Relaxed structures: Fm-3m HoN(100) on P63/mmc MoSe2(0001)

5 cells of HoN(100) on 6 of MoSe2(0001), with [011] along [11-20]; the film is strained by +0.4% and −3.4% in the plane and +0.8% along its normal. The learned potential PET-MAD placed the film on the substrate, for up to three pairs of terminations. DFT then relaxed up to 6 Å on each side of the interface, with the rest of the substrate held and the rest of the film rigid, and the same atoms of each slab alone.

The interface (50 Ho, 24 Mo, 50 N and 48 Se atoms), relaxed in r2SCAN+rVV10:
172
Lattice="3.31 0 0 0 17.1991 0 0 0 61.44" pbc="T T F"
Se 1.66 0.955 6.638
Se 0.005 3.822 6.638
Se 1.66 6.688 6.638
Se 0.005 9.555 6.638
Se 1.66 12.421 6.638
Se 0.005 15.288 6.638
Mo 0.003 1.91 8.293
Mo 1.658 4.777 8.293
Mo 0.003 7.643 8.293
Mo 1.658 10.51 8.293
Mo 0.003 13.376 8.293
Mo 1.658 16.243 8.293
Se 1.657 0.954 9.942
Se 0.002 3.82 9.942
Se 1.657 6.687 9.942
Se 0.002 9.553 9.942
Se 1.657 12.42 9.942
Se 0.002 15.286 9.942
Se 0 1.911 13.227
Se 1.655 4.777 13.227
Se 0 7.644 13.227
Se 1.655 10.511 13.227
Se 0 13.377 13.227
Se 1.655 16.244 13.227
Mo 1.655 0.956 14.886
Mo 0 3.822 14.886
Mo 1.655 6.689 14.886
Mo 0 9.555 14.886
Mo 1.655 12.422 14.886
Mo 0 15.288 14.886
Se 0 1.911 16.545
Se 1.655 4.777 16.545
Se 0 7.644 16.545
Se 1.655 10.511 16.545
Se 0 13.377 16.545
Se 1.655 16.244 16.545
Se 1.655 0.956 19.79
Se 0 3.822 19.79
Se 1.655 6.689 19.79
Se 0 9.555 19.79
Se 1.655 12.422 19.79
Se 0 15.288 19.79
Mo 0 1.911 21.449
Mo 1.655 4.777 21.449
Mo 0 7.644 21.449
Mo 1.655 10.511 21.449
Mo 0 13.377 21.449
Mo 1.655 16.244 21.449
Se 1.655 0.956 23.108
Se 0 3.822 23.108
Se 1.655 6.689 23.108
Se 0 9.555 23.108
Se 1.655 12.422 23.108
Se 0 15.288 23.108
Se 0.006 1.937 26.319
Se 0.006 13.354 26.295
Se 1.642 16.253 26.262
Se 1.645 4.79 26.399
Se 3.309 7.634 26.423
Se 1.644 10.483 26.377
Mo 1.662 0.941 27.949
Mo 3.296 15.291 27.913
Mo 3.3 3.801 28.035
Mo 1.662 12.437 27.976
Mo 1.655 6.681 28.082
Mo 3.297 9.566 28.057
Se 0.014 1.847 29.64
Se 0.014 13.421 29.619
Se 1.633 16.221 29.583
Se 1.64 4.739 29.712
Se 0.001 7.66 29.732
Se 1.638 10.568 29.693
Ho 0.774 0.874 32.766
Ho 0.788 4.315 32.772
Ho 0.777 7.748 32.78
Ho 0.788 11.181 32.772
Ho 0.779 14.623 32.767
N 2.424 2.598 32.859
N 2.439 6.032 32.868
N 2.445 9.462 32.868
N 2.42 12.901 32.859
N 2.453 16.351 32.854
N 0.779 0.87 35.15
N 0.78 14.628 35.147
Ho 2.435 2.59 35.17
N 0.782 4.309 35.161
Ho 2.438 6.028 35.176
N 0.78 7.748 35.168
Ho 2.437 9.467 35.176
N 0.782 11.188 35.158
Ho 2.437 12.907 35.17
Ho 2.436 16.349 35.166
Ho 0.781 0.869 37.607
N 2.436 2.589 37.607
Ho 0.781 4.309 37.607
N 2.436 6.029 37.607
Ho 0.781 7.749 37.607
N 2.436 9.469 37.607
Ho 0.781 11.189 37.607
N 2.436 12.909 37.607
Ho 0.781 14.628 37.607
N 2.436 16.348 37.607
N 0.781 0.869 40.048
Ho 2.436 2.589 40.048
N 0.781 4.309 40.048
Ho 2.436 6.029 40.048
N 0.781 7.749 40.048
Ho 2.436 9.469 40.048
N 0.781 11.189 40.048
Ho 2.436 12.909 40.048
N 0.781 14.628 40.048
Ho 2.436 16.348 40.048
Ho 0.781 0.869 42.489
N 2.436 2.589 42.489
Ho 0.781 4.309 42.489
N 2.436 6.029 42.489
Ho 0.781 7.749 42.489
N 2.436 9.469 42.489
Ho 0.781 11.189 42.489
N 2.436 12.909 42.489
Ho 0.781 14.628 42.489
N 2.436 16.348 42.489
N 0.781 0.869 44.929
Ho 2.436 2.589 44.929
N 0.781 4.309 44.929
Ho 2.436 6.029 44.929
N 0.781 7.749 44.929
Ho 2.436 9.469 44.929
N 0.781 11.189 44.929
Ho 2.436 12.909 44.929
N 0.781 14.628 44.929
Ho 2.436 16.348 44.929
Ho 0.781 0.869 47.37
N 2.436 2.589 47.37
Ho 0.781 4.309 47.37
N 2.436 6.029 47.37
Ho 0.781 7.749 47.37
N 2.436 9.469 47.37
Ho 0.781 11.189 47.37
N 2.436 12.909 47.37
Ho 0.781 14.628 47.37
N 2.436 16.348 47.37
N 0.781 0.869 49.811
Ho 2.436 2.589 49.811
N 0.781 4.309 49.811
Ho 2.436 6.029 49.811
N 0.781 7.749 49.811
Ho 2.436 9.469 49.811
N 0.781 11.189 49.811
Ho 2.436 12.909 49.811
N 0.781 14.628 49.811
Ho 2.436 16.348 49.811
Ho 0.783 0.868 52.293
N 2.433 2.59 52.308
Ho 0.783 4.308 52.293
N 2.433 6.029 52.308
Ho 0.783 7.748 52.293
N 2.433 9.469 52.308
Ho 0.783 11.188 52.293
N 2.433 12.909 52.308
Ho 0.783 14.627 52.293
N 2.433 16.349 52.308
N 0.778 0.867 54.658
Ho 2.436 2.587 54.71
N 0.778 4.306 54.658
Ho 2.436 6.027 54.71
N 0.778 7.746 54.658
Ho 2.436 9.466 54.71
N 0.778 11.186 54.658
Ho 2.436 12.906 54.71
N 0.778 14.626 54.658
Ho 2.436 16.346 54.71

The strained slab of Fm-3m HoN(100) alone (50 Ho and 50 N atoms), relaxed in r2SCAN+rVV10:
100
Lattice="3.31 0 0 0 17.1991 0 0 0 35.84" pbc="T T F"
Ho 0.78 0.871 7.005
Ho 0.78 4.311 7.006
Ho 0.781 7.751 7.006
Ho 0.781 11.191 7.005
Ho 0.78 14.63 7.005
N 2.434 2.59 7.056
N 2.434 6.03 7.056
N 2.434 9.47 7.056
N 2.434 12.91 7.056
N 2.434 16.35 7.056
N 0.78 0.871 9.362
Ho 2.436 2.59 9.383
N 0.78 4.311 9.362
Ho 2.436 6.03 9.383
N 0.78 7.751 9.362
Ho 2.436 9.47 9.383
N 0.78 11.191 9.362
Ho 2.436 12.91 9.383
N 0.78 14.63 9.362
Ho 2.436 16.35 9.383
Ho 0.78 0.871 11.82
N 2.435 2.591 11.82
Ho 0.78 4.311 11.82
N 2.435 6.031 11.82
Ho 0.78 7.751 11.82
N 2.435 9.47 11.82
Ho 0.78 11.19 11.82
N 2.435 12.91 11.82
Ho 0.78 14.63 11.82
N 2.435 16.35 11.82
N 0.78 0.871 14.26
Ho 2.435 2.591 14.26
N 0.78 4.311 14.26
Ho 2.435 6.031 14.26
N 0.78 7.751 14.26
Ho 2.435 9.47 14.26
N 0.78 11.19 14.26
Ho 2.435 12.91 14.26
N 0.78 14.63 14.26
Ho 2.435 16.35 14.26
Ho 0.78 0.871 16.701
N 2.435 2.591 16.701
Ho 0.78 4.311 16.701
N 2.435 6.031 16.701
Ho 0.78 7.751 16.701
N 2.435 9.47 16.701
Ho 0.78 11.19 16.701
N 2.435 12.91 16.701
Ho 0.78 14.63 16.701
N 2.435 16.35 16.701
N 0.78 0.871 19.142
Ho 2.435 2.591 19.142
N 0.78 4.311 19.142
Ho 2.435 6.031 19.142
N 0.78 7.751 19.142
Ho 2.435 9.47 19.142
N 0.78 11.19 19.142
Ho 2.435 12.91 19.142
N 0.78 14.63 19.142
Ho 2.435 16.35 19.142
Ho 0.78 0.871 21.582
N 2.435 2.591 21.582
Ho 0.78 4.311 21.582
N 2.435 6.031 21.582
Ho 0.78 7.751 21.582
N 2.435 9.47 21.582
Ho 0.78 11.19 21.582
N 2.435 12.91 21.582
Ho 0.78 14.63 21.582
N 2.435 16.35 21.582
N 0.78 0.871 24.023
Ho 2.435 2.591 24.023
N 0.78 4.311 24.023
Ho 2.435 6.031 24.023
N 0.78 7.751 24.023
Ho 2.435 9.47 24.023
N 0.78 11.19 24.023
Ho 2.435 12.91 24.023
N 0.78 14.63 24.023
Ho 2.435 16.35 24.023
Ho 0.782 0.87 26.505
N 2.432 2.591 26.521
Ho 0.782 4.31 26.505
N 2.432 6.031 26.521
Ho 0.782 7.75 26.505
N 2.432 9.471 26.521
Ho 0.782 11.189 26.505
N 2.432 12.911 26.521
Ho 0.782 14.629 26.505
N 2.432 16.351 26.521
N 0.777 0.868 28.871
Ho 2.435 2.588 28.923
N 0.777 4.308 28.871
Ho 2.435 6.028 28.923
N 0.777 7.748 28.871
Ho 2.435 9.468 28.923
N 0.777 11.188 28.871
Ho 2.435 12.908 28.923
N 0.777 14.627 28.871
Ho 2.435 16.348 28.923
